Relaxed surfaces of GeSn7Ir4 (P-43m)

Miller indices refer to the conventional cell with roughly a = 6.3 Å. A slab's termination, or an adsorbate's site, needn't be the most stable one. Unless it was free, the lattice is the bulk crystal's, which may come from another functional.

A (111) slab (3 Ge, 12 Ir and 21 Sn atoms), relaxed in r2SCAN with the first 12 atoms held:
36
Lattice="8.9339 0 0 4.467 7.737 0 0 0 23.4381" pbc="T T F"
Sn 0 0 10.807
Sn 4.467 0 10.807
Sn 2.233 3.869 10.807
Sn 6.7 3.869 10.807
Ir 8.934 5.158 11.635
Ir 2.302 1.329 11.747
Ir 6.632 1.329 11.747
Ir 4.467 5.079 11.747
Ge 4.467 2.579 12.631
Sn 8.934 2.579 12.631
Sn 6.7 6.448 12.631
Sn 11.167 6.448 12.631
Sn 8.934 2.603 7.147
Sn 6.722 6.435 7.147
Sn 11.146 6.435 7.147
Sn 4.467 2.579 7.173
Ir 0 0 8.102
Ir 6.768 3.907 8.123
Ir 11.1 3.907 8.123
Ir 8.934 7.659 8.123
Sn 2.239 1.292 8.963
Sn 6.695 1.292 8.963
Sn 4.467 5.152 8.963
Ge 8.934 5.158 8.996
Sn 2.261 1.305 14.459
Sn 6.673 1.305 14.459
Sn 4.467 5.127 14.459
Sn 8.934 5.158 14.483
Ir 4.467 2.579 15.204
Ir 8.934 2.49 15.353
Ir 6.623 6.492 15.353
Ir 11.245 6.492 15.353
Ge 0 0 15.968
Sn 6.718 3.879 16.322
Sn 11.149 3.879 16.322
Sn 8.934 7.716 16.322

A (221) slab (5 Ge, 20 Ir and 35 Sn atoms), relaxed in r2SCAN with the first 20 atoms held:
60
Lattice="8.9339 0 0 4.467 13.4009 0 0 0 24.8487" pbc="T T F"
Ir 8.934 6.678 10.764
Ir 4.467 6.632 10.893
Sn 4.467 1.489 11.371
Sn 8.934 1.489 11.371
Sn 6.7 8.189 11.371
Sn 11.167 8.189 11.371
Ir 2.302 3.024 11.914
Ir 6.632 3.024 11.914
Ge 4.467 4.467 12.424
Sn 8.934 4.467 12.424
Sn 6.7 11.167 12.424
Sn 11.167 11.167 12.424
Ir 8.934 12.634 12.87
Ir 4.467 12.588 12.999
Sn 2.233 0.744 13.477
Sn 6.7 0.744 13.477
Sn 4.467 7.445 13.477
Sn 8.934 7.445 13.477
Ir 6.632 8.98 14.02
Ir 11.236 8.98 14.02
Sn 8.931 2.847 7.14
Sn 4.466 2.892 7.247
Ir 2.151 4.398 7.865
Ir 6.775 4.399 7.866
Sn 4.465 5.891 8.101
Sn 6.726 12.6 8.225
Sn 11.138 12.6 8.226
Ge 8.931 5.538 8.469
Ir 4.465 0.626 8.805
Ir 8.932 0.671 8.764
Sn 4.467 8.957 9.217
Sn 2.227 2.155 9.285
Sn 6.705 2.154 9.286
Sn 8.935 9.021 9.251
Ir 6.741 10.426 9.822
Ir 11.127 10.426 9.823
Sn 4.467 11.868 10.333
Sn 2.287 5.214 10.355
Sn 6.648 5.214 10.356
Ge 8.933 11.89 10.351
Sn 2.269 3.774 14.502
Sn 6.666 3.773 14.502
Ge 4.466 10.389 14.473
Sn 8.933 10.413 14.504
Ir 4.468 5.229 14.947
Ir 8.934 5.171 15.069
Sn 8.935 0.036 15.565
Sn 4.469 0.097 15.563
Sn 2.226 6.67 15.676
Sn 6.709 6.67 15.677
Ir 2.154 1.598 16.087
Ir 6.784 1.598 16.088
Ge 8.936 2.939 16.325
Sn 4.47 3.011 16.665
Sn 6.72 9.722 16.685
Sn 11.153 9.723 16.686
Ir 4.471 11.13 16.822
Ir 8.938 11.238 17.001
Sn 6.707 12.739 17.623
Sn 11.167 12.74 17.625

A (110) slab (3 Ge, 12 Ir and 21 Sn atoms), relaxed in r2SCAN with the first 12 atoms held:
36
Lattice="6.3172 0 0 0 8.9339 0 0 0 25.5558" pbc="T T F"
Ge 0 0 11.627
Sn 3.159 0 11.627
Ir 4.786 2.165 11.627
Sn 0 4.467 11.627
Sn 3.159 4.467 11.627
Ir 4.786 6.769 11.627
Ir 1.531 0 13.792
Sn 0 2.233 13.86
Sn 3.159 2.233 13.86
Ir 1.531 4.467 13.929
Sn 0 6.7 13.86
Sn 3.159 6.7 13.86
Sn 0.007 0 7.016
Sn 3.139 4.467 7.055
Sn 3.198 0 7.153
Ir 4.765 2.298 7.292
Ir 4.765 6.636 7.292
Ge 6.045 4.467 7.499
Ir 1.487 4.467 9.271
Sn 0.015 2.16 9.413
Sn 3.142 2.259 9.388
Sn 3.142 6.675 9.388
Sn 0.015 6.774 9.413
Ir 1.576 0 9.457
Sn 3.194 0 16.091
Sn 6.307 0 16.093
Ir 4.794 2.31 16.091
Sn 3.176 4.467 16.097
Ge 6.295 4.467 16.083
Ir 4.794 6.624 16.091
Ir 1.465 4.467 18.1
Ir 1.575 0 18.208
Sn 3.129 2.248 18.375
Sn 6.298 2.233 18.377
Sn 3.129 6.686 18.375
Sn 6.298 6.701 18.377
